Relaxed structures from a DFT study of the reaction Si3H8(g) → SiH(SiH3)2* + H* (dissociative adsorption) at the two atoms of the upper terrace's last dimer (bare Si and bare Si) on clean Si(001)-2×1 with rebonded SB steps

They can include metastable forms and reference structures, such as a clean host or a free molecule. Learned potentials proposed many of the starting structures, and made any amorphous part.

A slab (H72Si207), relaxed in r2SCAN+rVV10 with the first 128 atoms held:
279
Lattice="15.3748 0 0 0 30.7495 0 0 0 27.5" pbc="T T F"
H 1.922 0.789 6
H 5.766 0.789 6
H 9.609 0.789 6
H 13.453 0.789 6
H 1.922 3.055 6
H 5.766 3.055 6
H 9.609 3.055 6
H 13.453 3.055 6
H 1.922 4.633 6
H 5.766 4.633 6
H 9.609 4.633 6
H 13.453 4.633 6
H 1.922 6.899 6
H 5.766 6.899 6
H 9.609 6.899 6
H 13.453 6.899 6
H 1.922 8.476 6
H 5.766 8.476 6
H 9.609 8.476 6
H 13.453 8.476 6
H 1.922 10.742 6
H 5.766 10.742 6
H 9.609 10.742 6
H 13.453 10.742 6
H 1.922 12.32 6
H 5.766 12.32 6
H 9.609 12.32 6
H 13.453 12.32 6
H 1.922 14.586 6
H 5.766 14.586 6
H 9.609 14.586 6
H 13.453 14.586 6
H 1.922 16.164 6
H 5.766 16.164 6
H 9.609 16.164 6
H 13.453 16.164 6
H 1.922 18.43 6
H 5.766 18.43 6
H 9.609 18.43 6
H 13.453 18.43 6
H 1.922 20.007 6
H 5.766 20.007 6
H 9.609 20.007 6
H 13.453 20.007 6
H 1.922 22.273 6
H 5.766 22.273 6
H 9.609 22.273 6
H 13.453 22.273 6
H 1.922 23.851 6
H 5.766 23.851 6
H 9.609 23.851 6
H 13.453 23.851 6
H 1.922 26.117 6
H 5.766 26.117 6
H 9.609 26.117 6
H 13.453 26.117 6
H 1.922 27.695 6
H 5.766 27.695 6
H 9.609 27.695 6
H 13.453 27.695 6
H 1.922 29.961 6
H 5.766 29.961 6
H 9.609 29.961 6
H 13.453 29.961 6
Si 1.922 1.922 6.968
Si 5.766 1.922 6.968
Si 9.609 1.922 6.968
Si 13.453 1.922 6.968
Si 1.922 5.766 6.968
Si 5.766 5.766 6.968
Si 9.609 5.766 6.968
Si 13.453 5.766 6.968
Si 1.922 9.609 6.968
Si 5.766 9.609 6.968
Si 9.609 9.609 6.968
Si 13.453 9.609 6.968
Si 1.922 13.453 6.968
Si 5.766 13.453 6.968
Si 9.609 13.453 6.968
Si 13.453 13.453 6.968
Si 1.922 17.297 6.968
Si 5.766 17.297 6.968
Si 9.609 17.297 6.968
Si 13.453 17.297 6.968
Si 1.922 21.14 6.968
Si 5.766 21.14 6.968
Si 9.609 21.14 6.968
Si 13.453 21.14 6.968
Si 1.922 24.984 6.968
Si 5.766 24.984 6.968
Si 9.609 24.984 6.968
Si 13.453 24.984 6.968
Si 1.922 28.828 6.968
Si 5.766 28.828 6.968
Si 9.609 28.828 6.968
Si 13.453 28.828 6.968
Si 0 1.922 8.327
Si 3.844 1.922 8.327
Si 7.687 1.922 8.327
Si 11.531 1.922 8.327
Si 0 5.766 8.327
Si 3.844 5.766 8.327
Si 7.687 5.766 8.327
Si 11.531 5.766 8.327
Si 0 9.609 8.327
Si 3.844 9.609 8.327
Si 7.687 9.609 8.327
Si 11.531 9.609 8.327
Si 0 13.453 8.327
Si 3.844 13.453 8.327
Si 7.687 13.453 8.327
Si 11.531 13.453 8.327
Si 0 17.297 8.327
Si 3.844 17.297 8.327
Si 7.687 17.297 8.327
Si 11.531 17.297 8.327
Si 0 21.14 8.327
Si 3.844 21.14 8.327
Si 7.687 21.14 8.327
Si 11.531 21.14 8.327
Si 0 24.984 8.327
Si 3.844 24.984 8.327
Si 7.687 24.984 8.327
Si 11.531 24.984 8.327
Si 0 28.828 8.327
Si 3.844 28.828 8.327
Si 7.687 28.828 8.327
Si 11.531 28.828 8.327
Si -0.001 3.833 9.614
Si 7.686 3.835 9.618
Si 3.841 3.852 9.617
Si 11.532 3.853 9.619
Si 0.008 11.531 9.611
Si 3.898 11.518 9.611
Si 7.7 11.528 9.626
Si 11.577 11.515 9.618
Si 0.012 26.907 9.618
Si 3.89 26.923 9.618
Si 7.7 26.907 9.618
Si 11.578 26.923 9.619
Si 3.855 15.376 9.673
Si 7.654 15.374 9.671
Si 11.541 15.375 9.674
Si 15.341 15.374 9.67
Si 3.873 19.218 9.717
Si 7.654 19.218 9.711
Si 11.561 19.218 9.716
Si 15.342 19.218 9.71
Si 3.853 23.06 9.674
Si 7.653 23.063 9.672
Si 11.54 23.06 9.673
Si 15.34 23.063 9.672
Si 3.838 7.709 9.782
Si 7.682 7.707 9.801
Si 11.527 7.71 9.785
Si 15.37 7.705 9.793
Si 3.839 30.736 9.792
Si 7.686 30.723 9.782
Si 11.528 30.736 9.792
Si 15.371 30.723 9.781
Si 1.92 3.837 10.935
Si 5.762 3.845 10.943
Si 9.608 3.846 10.941
Si 13.454 3.841 10.94
Si 1.96 11.49 10.855
Si 9.645 11.491 10.894
Si 1.954 26.946 10.886
Si 9.641 26.946 10.887
Si 5.799 11.564 10.979
Si 13.486 11.563 10.963
Si 1.907 15.358 10.96
Si 9.594 15.355 10.964
Si 1.915 19.217 11.012
Si 9.603 19.218 11.01
Si 1.906 23.08 10.964
Si 9.594 23.08 10.964
Si 5.802 26.866 10.97
Si 13.49 26.868 10.971
Si 5.75 15.409 11.079
Si 13.437 15.405 11.079
Si 5.748 23.026 11.081
Si 13.435 23.027 11.079
Si 1.918 7.737 11.224
Si 9.61 7.74 11.234
Si 5.75 7.756 11.235
Si 13.446 7.752 11.232
Si 5.766 19.217 11.186
Si 13.455 19.216 11.186
Si 1.909 30.703 11.224
Si 5.768 30.684 11.223
Si 9.598 30.702 11.226
Si 13.455 30.691 11.224
Si 1.926 13.378 12.179
Si 9.615 13.388 12.211
Si 9.614 25.05 12.203
Si 1.925 25.05 12.202
Si 1.898 17.265 12.315
Si 9.587 17.266 12.311
Si 1.9 21.169 12.313
Si 9.589 21.17 12.314
Si 2.008 5.661 12.431
Si 13.352 5.673 12.438
Si 13.429 13.444 12.354
Si 5.733 13.451 12.358
Si 5.732 24.984 12.359
Si 13.42 24.985 12.357
Si 1.793 2.006 12.456
Si 5.864 1.997 12.451
Si 9.505 2.01 12.454
Si 13.569 2.001 12.457
Si 5.652 5.689 12.46
Si 9.716 5.68 12.462
Si 2.013 9.82 12.492
Si 13.333 9.824 12.545
Si 1.998 28.646 12.535
Si 9.687 28.645 12.538
Si 5.638 9.815 12.577
Si 9.698 9.796 12.553
Si 13.463 17.25 12.558
Si 5.773 17.253 12.559
Si 5.773 21.181 12.561
Si 13.462 21.181 12.557
Si 5.66 28.625 12.552
Si 13.348 28.629 12.551
Si 3.829 2.879 13.175
Si 11.542 2.892 13.181
Si 7.682 4.793 13.19
Si 15.367 4.835 13.326
Si 7.681 27.733 13.347
Si 15.367 27.734 13.345
Si 0 10.68 13.412
Si 7.677 10.697 13.354
Si 3.795 12.928 13.603
Si 11.498 12.924 13.617
Si 0.052 13.169 13.564
Si 7.721 13.153 13.573
Si 0.035 25.278 13.57
Si 7.724 25.277 13.571
Si 3.799 25.505 13.614
Si 11.488 25.507 13.614
Si 0.104 17.094 13.842
Si 3.74 17.118 13.799
Si 7.793 17.098 13.835
Si 11.43 17.119 13.794
Si 0.104 21.334 13.836
Si 3.741 21.311 13.801
Si 7.793 21.333 13.837
Si 11.432 21.312 13.798
Si 7.682 2.565 13.889
Si 3.826 5.108 13.881
Si 11.544 5.119 13.888
Si 15.367 2.521 13.952
Si 11.51 10.437 14.014
Si 3.779 10.451 14.012
Si 3.812 27.997 13.985
Si 11.501 27.999 13.987
Si 2.86 14.938 14.406
Si 10.56 14.935 14.399
Si 2.868 23.492 14.405
Si 10.562 23.493 14.405
H 2.267 7.774 14.453
Si 2.9 19.214 14.539
Si 10.6 19.215 14.541
Si 0.678 19.216 14.81
Si 8.378 19.215 14.806
H 15.223 5.694 14.93
Si 0.646 15.016 15.044
Si 8.337 15.017 15.026
Si 0.646 23.416 15.024
Si 8.34 23.415 15.021
H 0.007 10.073 15.101
Si 1.973 7.748 15.904
Si 0.634 5.852 16.261
Si 0.751 9.68 16.419
H 1.355 4.583 16.484
H 3.208 7.692 16.722
H 1.517 10.882 16.811
H 14.912 6.021 17.246
H 14.976 9.468 17.332

A slab (H72Si207), relaxed in r2SCAN+rVV10 with the first 128 atoms held:
279
Lattice="15.3748 0 0 0 30.7495 0 0 0 27.5" pbc="T T F"
H 1.922 0.789 6
H 5.766 0.789 6
H 9.609 0.789 6
H 13.453 0.789 6
H 1.922 3.055 6
H 5.766 3.055 6
H 9.609 3.055 6
H 13.453 3.055 6
H 1.922 4.633 6
H 5.766 4.633 6
H 9.609 4.633 6
H 13.453 4.633 6
H 1.922 6.899 6
H 5.766 6.899 6
H 9.609 6.899 6
H 13.453 6.899 6
H 1.922 8.476 6
H 5.766 8.476 6
H 9.609 8.476 6
H 13.453 8.476 6
H 1.922 10.742 6
H 5.766 10.742 6
H 9.609 10.742 6
H 13.453 10.742 6
H 1.922 12.32 6
H 5.766 12.32 6
H 9.609 12.32 6
H 13.453 12.32 6
H 1.922 14.586 6
H 5.766 14.586 6
H 9.609 14.586 6
H 13.453 14.586 6
H 1.922 16.164 6
H 5.766 16.164 6
H 9.609 16.164 6
H 13.453 16.164 6
H 1.922 18.43 6
H 5.766 18.43 6
H 9.609 18.43 6
H 13.453 18.43 6
H 1.922 20.007 6
H 5.766 20.007 6
H 9.609 20.007 6
H 13.453 20.007 6
H 1.922 22.273 6
H 5.766 22.273 6
H 9.609 22.273 6
H 13.453 22.273 6
H 1.922 23.851 6
H 5.766 23.851 6
H 9.609 23.851 6
H 13.453 23.851 6
H 1.922 26.117 6
H 5.766 26.117 6
H 9.609 26.117 6
H 13.453 26.117 6
H 1.922 27.695 6
H 5.766 27.695 6
H 9.609 27.695 6
H 13.453 27.695 6
H 1.922 29.961 6
H 5.766 29.961 6
H 9.609 29.961 6
H 13.453 29.961 6
Si 1.922 1.922 6.968
Si 5.766 1.922 6.968
Si 9.609 1.922 6.968
Si 13.453 1.922 6.968
Si 1.922 5.766 6.968
Si 5.766 5.766 6.968
Si 9.609 5.766 6.968
Si 13.453 5.766 6.968
Si 1.922 9.609 6.968
Si 5.766 9.609 6.968
Si 9.609 9.609 6.968
Si 13.453 9.609 6.968
Si 1.922 13.453 6.968
Si 5.766 13.453 6.968
Si 9.609 13.453 6.968
Si 13.453 13.453 6.968
Si 1.922 17.297 6.968
Si 5.766 17.297 6.968
Si 9.609 17.297 6.968
Si 13.453 17.297 6.968
Si 1.922 21.14 6.968
Si 5.766 21.14 6.968
Si 9.609 21.14 6.968
Si 13.453 21.14 6.968
Si 1.922 24.984 6.968
Si 5.766 24.984 6.968
Si 9.609 24.984 6.968
Si 13.453 24.984 6.968
Si 1.922 28.828 6.968
Si 5.766 28.828 6.968
Si 9.609 28.828 6.968
Si 13.453 28.828 6.968
Si 0 1.922 8.327
Si 3.844 1.922 8.327
Si 7.687 1.922 8.327
Si 11.531 1.922 8.327
Si 0 5.766 8.327
Si 3.844 5.766 8.327
Si 7.687 5.766 8.327
Si 11.531 5.766 8.327
Si 0 9.609 8.327
Si 3.844 9.609 8.327
Si 7.687 9.609 8.327
Si 11.531 9.609 8.327
Si 0 13.453 8.327
Si 3.844 13.453 8.327
Si 7.687 13.453 8.327
Si 11.531 13.453 8.327
Si 0 17.297 8.327
Si 3.844 17.297 8.327
Si 7.687 17.297 8.327
Si 11.531 17.297 8.327
Si 0 21.14 8.327
Si 3.844 21.14 8.327
Si 7.687 21.14 8.327
Si 11.531 21.14 8.327
Si 0 24.984 8.327
Si 3.844 24.984 8.327
Si 7.687 24.984 8.327
Si 11.531 24.984 8.327
Si 0 28.828 8.327
Si 3.844 28.828 8.327
Si 7.687 28.828 8.327
Si 11.531 28.828 8.327
Si 7.686 3.834 9.616
Si 15.373 3.834 9.617
Si 3.841 3.854 9.615
Si 11.53 3.854 9.615
Si 0.01 11.53 9.611
Si 3.897 11.517 9.613
Si 7.699 11.529 9.626
Si 11.573 11.516 9.614
Si 0.012 26.907 9.618
Si 3.89 26.923 9.618
Si 7.699 26.907 9.618
Si 11.578 26.922 9.618
Si 3.854 15.375 9.674
Si 7.653 15.373 9.673
Si 11.541 15.375 9.674
Si 15.341 15.374 9.67
Si 3.873 19.217 9.717
Si 7.654 19.217 9.711
Si 11.561 19.218 9.716
Si 15.343 19.218 9.711
Si 3.852 23.06 9.674
Si 7.653 23.063 9.672
Si 11.54 23.06 9.674
Si 15.34 23.063 9.672
Si 3.841 7.709 9.782
Si 7.684 7.707 9.8
Si 11.529 7.71 9.783
Si 15.372 7.704 9.795
Si 3.839 30.737 9.793
Si 7.683 30.724 9.782
Si 11.527 30.736 9.793
Si 15.372 30.724 9.783
Si 1.92 3.845 10.941
Si 5.763 3.844 10.939
Si 9.609 3.844 10.94
Si 13.451 3.844 10.941
Si 1.96 11.481 10.86
Si 9.644 11.489 10.894
Si 1.954 26.945 10.886
Si 9.641 26.944 10.886
Si 5.8 11.563 10.982
Si 13.481 11.564 10.951
Si 1.906 15.351 10.962
Si 9.594 15.354 10.965
Si 1.916 19.214 11.013
Si 9.603 19.216 11.011
Si 1.906 23.078 10.965
Si 9.593 23.079 10.964
Si 5.802 26.867 10.97
Si 13.49 26.865 10.97
Si 5.748 15.403 11.081
Si 13.437 15.406 11.078
Si 5.748 23.025 11.079
Si 13.435 23.025 11.081
Si 1.923 7.739 11.227
Si 9.612 7.74 11.233
Si 5.754 7.755 11.233
Si 13.445 7.756 11.23
Si 5.766 19.213 11.186
Si 13.455 19.217 11.185
Si 1.91 30.702 11.229
Si 5.767 30.687 11.226
Si 9.596 30.699 11.226
Si 13.456 30.684 11.225
Si 1.923 13.37 12.184
Si 9.616 13.387 12.211
Si 1.927 25.049 12.203
Si 9.612 25.049 12.203
Si 13.432 13.44 12.346
Si 1.899 17.26 12.315
Si 9.589 17.264 12.313
Si 1.901 21.166 12.314
Si 9.588 21.168 12.313
Si 5.727 13.447 12.366
Si 5.732 24.984 12.357
Si 13.421 24.984 12.359
Si 1.811 2.01 12.458
Si 5.863 2.002 12.453
Si 9.496 2.005 12.454
Si 13.555 1.999 12.452
Si 2.026 5.682 12.457
Si 5.653 5.687 12.455
Si 9.713 5.679 12.458
Si 13.342 5.689 12.456
Si 2.027 9.812 12.5
Si 13.343 9.833 12.53
Si 1.998 28.644 12.538
Si 9.685 28.642 12.537
Si 5.64 9.811 12.576
Si 9.703 9.794 12.554
Si 5.771 17.247 12.56
Si 13.463 17.252 12.557
Si 5.773 21.179 12.556
Si 13.462 21.179 12.56
Si 5.66 28.626 12.553
Si 13.348 28.624 12.552
Si 3.839 2.902 13.194
Si 11.527 2.887 13.187
Si 7.681 4.79 13.186
Si 15.369 4.791 13.189
Si 7.679 27.732 13.348
Si 15.368 27.731 13.347
Si 0.012 10.663 13.419
Si 7.679 10.692 13.353
Si 3.788 12.914 13.612
Si 11.503 12.926 13.612
Si 0.047 13.153 13.564
Si 7.722 13.152 13.574
Si 0.038 25.276 13.572
Si 7.722 25.277 13.57
Si 3.801 25.504 13.614
Si 11.487 25.503 13.614
Si 0.103 17.089 13.839
Si 3.739 17.108 13.801
Si 7.792 17.095 13.836
Si 11.433 17.119 13.797
Si 0.106 21.332 13.838
Si 3.744 21.307 13.797
Si 7.79 21.332 13.834
Si 11.429 21.309 13.8
Si 7.679 2.562 13.898
Si 15.367 2.562 13.902
Si 3.841 5.131 13.907
Si 11.53 5.116 13.899
Si 3.787 10.427 14.023
Si 11.522 10.444 14.003
Si 3.812 27.996 13.987
Si 11.499 27.994 13.985
Si 2.847 14.926 14.406
Si 10.571 14.936 14.403
Si 2.876 23.489 14.406
Si 10.556 23.49 14.404
Si 2.917 19.208 14.544
Si 10.588 19.213 14.538
Si 0.695 19.211 14.795
Si 8.366 19.214 14.809
H 13.261 7.791 14.916
H 0.06 9.942 15.009
Si 0.629 15.009 15.045
Si 8.347 15.015 15.022
Si 0.653 23.413 15.022
Si 8.334 23.413 15.02
H 11.252 7.748 16.313
Si 12.731 7.785 16.305
Si 0.317 10.048 16.552
H 0.965 11.366 16.739
H 1.277 8.942 16.779
H 13.278 6.59 17.002
H 12.766 10.927 17.221
Si 13.552 9.685 17.417
H 13.724 9.438 18.876

A slab (H72Si207), relaxed in r2SCAN+rVV10 with the first 128 atoms held:
279
Lattice="15.3748 0 0 0 30.7495 0 0 0 27.5" pbc="T T F"
H 1.922 0.789 6
H 5.766 0.789 6
H 9.609 0.789 6
H 13.453 0.789 6
H 1.922 3.055 6
H 5.766 3.055 6
H 9.609 3.055 6
H 13.453 3.055 6
H 1.922 4.633 6
H 5.766 4.633 6
H 9.609 4.633 6
H 13.453 4.633 6
H 1.922 6.899 6
H 5.766 6.899 6
H 9.609 6.899 6
H 13.453 6.899 6
H 1.922 8.476 6
H 5.766 8.476 6
H 9.609 8.476 6
H 13.453 8.476 6
H 1.922 10.742 6
H 5.766 10.742 6
H 9.609 10.742 6
H 13.453 10.742 6
H 1.922 12.32 6
H 5.766 12.32 6
H 9.609 12.32 6
H 13.453 12.32 6
H 1.922 14.586 6
H 5.766 14.586 6
H 9.609 14.586 6
H 13.453 14.586 6
H 1.922 16.164 6
H 5.766 16.164 6
H 9.609 16.164 6
H 13.453 16.164 6
H 1.922 18.43 6
H 5.766 18.43 6
H 9.609 18.43 6
H 13.453 18.43 6
H 1.922 20.007 6
H 5.766 20.007 6
H 9.609 20.007 6
H 13.453 20.007 6
H 1.922 22.273 6
H 5.766 22.273 6
H 9.609 22.273 6
H 13.453 22.273 6
H 1.922 23.851 6
H 5.766 23.851 6
H 9.609 23.851 6
H 13.453 23.851 6
H 1.922 26.117 6
H 5.766 26.117 6
H 9.609 26.117 6
H 13.453 26.117 6
H 1.922 27.695 6
H 5.766 27.695 6
H 9.609 27.695 6
H 13.453 27.695 6
H 1.922 29.961 6
H 5.766 29.961 6
H 9.609 29.961 6
H 13.453 29.961 6
Si 1.922 1.922 6.968
Si 5.766 1.922 6.968
Si 9.609 1.922 6.968
Si 13.453 1.922 6.968
Si 1.922 5.766 6.968
Si 5.766 5.766 6.968
Si 9.609 5.766 6.968
Si 13.453 5.766 6.968
Si 1.922 9.609 6.968
Si 5.766 9.609 6.968
Si 9.609 9.609 6.968
Si 13.453 9.609 6.968
Si 1.922 13.453 6.968
Si 5.766 13.453 6.968
Si 9.609 13.453 6.968
Si 13.453 13.453 6.968
Si 1.922 17.297 6.968
Si 5.766 17.297 6.968
Si 9.609 17.297 6.968
Si 13.453 17.297 6.968
Si 1.922 21.14 6.968
Si 5.766 21.14 6.968
Si 9.609 21.14 6.968
Si 13.453 21.14 6.968
Si 1.922 24.984 6.968
Si 5.766 24.984 6.968
Si 9.609 24.984 6.968
Si 13.453 24.984 6.968
Si 1.922 28.828 6.968
Si 5.766 28.828 6.968
Si 9.609 28.828 6.968
Si 13.453 28.828 6.968
Si 0 1.922 8.327
Si 3.844 1.922 8.327
Si 7.687 1.922 8.327
Si 11.531 1.922 8.327
Si 0 5.766 8.327
Si 3.844 5.766 8.327
Si 7.687 5.766 8.327
Si 11.531 5.766 8.327
Si 0 9.609 8.327
Si 3.844 9.609 8.327
Si 7.687 9.609 8.327
Si 11.531 9.609 8.327
Si 0 13.453 8.327
Si 3.844 13.453 8.327
Si 7.687 13.453 8.327
Si 11.531 13.453 8.327
Si 0 17.297 8.327
Si 3.844 17.297 8.327
Si 7.687 17.297 8.327
Si 11.531 17.297 8.327
Si 0 21.14 8.327
Si 3.844 21.14 8.327
Si 7.687 21.14 8.327
Si 11.531 21.14 8.327
Si 0 24.984 8.327
Si 3.844 24.984 8.327
Si 7.687 24.984 8.327
Si 11.531 24.984 8.327
Si 0 28.828 8.327
Si 3.844 28.828 8.327
Si 7.687 28.828 8.327
Si 11.531 28.828 8.327
Si -0.001 3.834 9.616
Si 7.687 3.834 9.617
Si 3.842 3.854 9.615
Si 11.531 3.854 9.615
Si 0.015 11.531 9.608
Si 3.882 11.514 9.624
Si 7.689 11.527 9.625
Si 11.561 11.52 9.607
Si 0.012 26.907 9.618
Si 3.89 26.923 9.618
Si 7.7 26.907 9.618
Si 11.578 26.923 9.619
Si 3.853 15.375 9.676
Si 7.651 15.374 9.673
Si 11.541 15.376 9.673
Si 15.343 15.374 9.67
Si 3.872 19.217 9.717
Si 7.654 19.217 9.712
Si 11.561 19.218 9.717
Si 15.343 19.218 9.71
Si 3.853 23.06 9.674
Si 7.652 23.062 9.672
Si 11.54 23.061 9.674
Si 15.341 23.063 9.672
Si 0.008 7.702 9.792
Si 3.843 7.712 9.787
Si 7.684 7.705 9.797
Si 11.53 7.709 9.779
Si 3.84 30.736 9.793
Si 7.685 30.724 9.784
Si 11.527 30.736 9.793
Si 15.372 30.724 9.783
Si 1.921 3.843 10.94
Si 5.764 3.844 10.94
Si 9.611 3.843 10.939
Si 13.451 3.846 10.94
Si 1.945 11.465 10.891
Si 9.635 11.486 10.89
Si 13.474 11.584 10.921
Si 1.954 26.945 10.886
Si 9.641 26.945 10.886
Si 5.793 11.562 10.982
Si 1.905 15.344 10.967
Si 9.592 15.357 10.962
Si 1.915 19.212 11.013
Si 9.603 19.216 11.012
Si 1.907 23.078 10.965
Si 9.593 23.078 10.963
Si 5.803 26.866 10.969
Si 13.489 26.867 10.971
Si 5.748 15.404 11.086
Si 13.439 15.412 11.075
Si 5.748 23.024 11.081
Si 13.436 23.028 11.079
Si 1.927 7.74 11.239
Si 9.614 7.729 11.227
Si 13.453 7.745 11.213
Si 5.76 7.757 11.237
Si 5.766 19.214 11.187
Si 13.455 19.219 11.186
Si 1.911 30.701 11.228
Si 5.768 30.686 11.226
Si 9.598 30.701 11.229
Si 13.455 30.687 11.227
Si 1.919 13.365 12.198
Si 9.606 13.387 12.197
Si 1.927 25.049 12.203
Si 9.612 25.049 12.202
Si 13.438 13.446 12.338
Si 1.897 17.257 12.315
Si 9.59 17.264 12.316
Si 1.901 21.166 12.313
Si 9.588 21.169 12.313
Si 5.727 13.446 12.368
Si 5.734 24.984 12.356
Si 13.42 24.985 12.359
Si 1.813 2.009 12.458
Si 5.865 2.002 12.454
Si 9.503 2.009 12.457
Si 13.554 2.003 12.455
Si 2.032 5.678 12.458
Si 5.656 5.687 12.456
Si 9.719 5.676 12.46
Si 13.347 5.689 12.457
Si 9.688 9.782 12.542
Si 13.39 9.838 12.464
Si 1.999 28.643 12.537
Si 9.685 28.643 12.538
Si 2.029 9.796 12.553
Si 5.664 9.816 12.575
Si 5.769 17.25 12.565
Si 13.466 17.253 12.558
Si 5.773 21.177 12.561
Si 13.462 21.184 12.557
Si 5.661 28.624 12.552
Si 13.348 28.626 12.553
Si 3.841 2.901 13.194
Si 11.53 2.903 13.195
Si 0 4.789 13.187
Si 7.684 4.792 13.188
Si 7.679 27.731 13.348
Si 15.368 27.733 13.347
Si 7.696 10.684 13.412
Si 0.001 10.66 13.464
Si 3.791 12.914 13.618
Si 11.496 12.957 13.583
Si 7.725 13.148 13.575
Si 0.04 13.158 13.578
Si 0.038 25.278 13.571
Si 7.723 25.275 13.571
Si 3.802 25.503 13.613
Si 11.486 25.505 13.614
Si 0.103 17.091 13.842
Si 3.735 17.112 13.804
Si 7.793 17.106 13.841
Si 11.436 17.128 13.799
Si 0.105 21.333 13.836
Si 3.741 21.304 13.801
Si 7.793 21.335 13.837
Si 11.431 21.318 13.796
Si 7.682 2.564 13.894
Si 15.369 2.561 13.9
Si 3.845 5.13 13.908
Si 11.534 5.133 13.912
Si 11.552 10.481 13.861
Si 3.821 10.426 14.031
Si 3.813 27.994 13.984
Si 11.499 27.995 13.985
Si 2.852 14.927 14.41
Si 10.57 14.953 14.416
Si 2.878 23.488 14.406
Si 10.551 23.495 14.405
Si 2.895 19.21 14.539
Si 10.606 19.223 14.547
Si 0.674 19.214 14.811
Si 8.385 19.221 14.811
Si 0.633 15.015 15.049
Si 8.346 15.017 15.006
Si 0.655 23.414 15.018
Si 8.329 23.415 15.031
H 15.195 10.139 15.132
H 13.732 8.22 15.317
H 9.544 10.75 15.981
Si 14.232 9.354 16.13
H 10.585 8.54 16.219
H 12.812 12.151 16.315
Si 10.507 9.918 16.767
Si 12.65 10.84 17.001
H 15.255 8.873 17.095
H 9.923 9.818 18.141
H 13.05 11.057 18.426
